Relaxed structures: F-43m LiZnN(110) on F-43m BAs(110)

1 cell of LiZnN(110) on 1 of BAs(110), with [1-10] along [1-10]; the film is strained by −1.6% and −1.6% in the plane and +1.1% along its normal. The learned potential PET-MAD placed the film on the substrate, for up to three pairs of terminations. DFT then relaxed up to 6 Å on each side of the interface, with the rest of the substrate held and the rest of the film rigid, and the same atoms of each slab alone.

The interface (14 As, 14 B, 13 Li, 13 N and 13 Zn atoms), relaxed in r2SCAN+rVV10:
67
Lattice="3.3803 0 0 0 4.7805 0 0 0 60.48" pbc="T T F"
As 3.377 1.116 7.7
B 1.687 2.119 8.227
As 1.69 3.611 9.542
B 3.379 4.776 9.526
As 0.003 1.188 11.228
B 1.693 2.383 11.245
B 0 0 12.92
As 1.69 3.585 12.92
As 0 1.195 14.61
B 1.69 2.39 14.61
B 0 0 16.3
As 1.69 3.585 16.3
As 0 1.195 17.99
B 1.69 2.39 17.99
B 0 0 19.68
As 1.69 3.585 19.68
As 0 1.195 21.371
B 1.69 2.39 21.371
B 0 0 23.061
As 1.69 3.585 23.061
As 0 1.195 24.751
B 1.69 2.39 24.751
As 1.689 3.585 26.411
B 3.379 4.775 26.464
B 1.688 2.377 28.054
As 3.379 1.192 28.186
As 1.688 3.567 29.687
B 3.378 0.013 30.041
Zn 1.687 1.926 31.39
N 3.378 0.646 31.463
Li 1.687 4.381 31.805
Li 3.377 1.667 33.177
N 1.687 2.933 33.325
Zn 3.377 4.038 33.405
N 3.377 0.531 35.033
Zn 1.687 1.746 35.015
Li 1.687 4.144 35.086
Li 3.377 1.724 36.775
N 1.687 2.915 36.775
Zn 3.377 4.116 36.775
N 3.377 0.524 38.512
Zn 1.687 1.725 38.512
Li 1.687 4.114 38.512
Li 3.377 1.724 40.249
N 1.687 2.915 40.249
Zn 3.377 4.116 40.249
N 3.377 0.524 41.986
Zn 1.687 1.725 41.986
Li 1.687 4.114 41.986
Li 3.377 1.724 43.723
N 1.687 2.915 43.723
Zn 3.377 4.116 43.723
N 3.377 0.524 45.46
Zn 1.687 1.725 45.46
Li 1.687 4.114 45.46
Li 3.377 1.724 47.197
N 1.687 2.915 47.197
Zn 3.377 4.116 47.197
N 3.378 0.521 48.912
Zn 1.687 1.705 48.889
Li 1.687 4.1 48.956
Li 3.378 1.762 50.553
N 1.688 2.92 50.666
Zn 3.376 4.131 50.746
Zn 1.687 1.545 52.156
N 3.377 0.557 52.354
Li 1.687 4.16 52.79

The strained slab of F-43m LiZnN(110) alone (13 Li, 13 N and 13 Zn atoms), relaxed in r2SCAN+rVV10:
39
Lattice="3.3803 0 0 0 4.7805 0 0 0 35.84" pbc="T T F"
Li 1.686 4.123 7.085
N 3.375 0.521 7.534
Zn 1.685 1.508 7.748
Zn 3.375 4.09 9.145
N 1.685 2.887 9.234
Li 3.375 1.73 9.345
Li 1.685 4.071 10.934
N 3.375 0.49 10.987
Zn 1.685 1.671 11.021
Li 3.375 1.695 12.707
N 1.685 2.886 12.707
Zn 3.374 4.087 12.707
N 3.375 0.496 14.444
Zn 1.684 1.697 14.444
Li 1.685 4.085 14.444
Li 3.375 1.695 16.181
N 1.685 2.886 16.181
Zn 3.374 4.087 16.181
N 3.375 0.496 17.918
Zn 1.684 1.697 17.918
Li 1.685 4.085 17.918
Li 3.375 1.695 19.656
N 1.685 2.886 19.655
Zn 3.374 4.087 19.655
N 3.375 0.496 21.392
Zn 1.684 1.697 21.392
Li 1.685 4.085 21.393
Li 3.375 1.695 23.13
N 1.685 2.886 23.129
Zn 3.374 4.087 23.129
N 3.375 0.492 24.845
Zn 1.684 1.676 24.821
Li 1.685 4.071 24.888
Li 3.375 1.733 26.485
N 1.685 2.891 26.599
Zn 3.373 4.103 26.679
Zn 1.685 1.516 28.089
N 3.374 0.528 28.287
Li 1.684 4.131 28.723
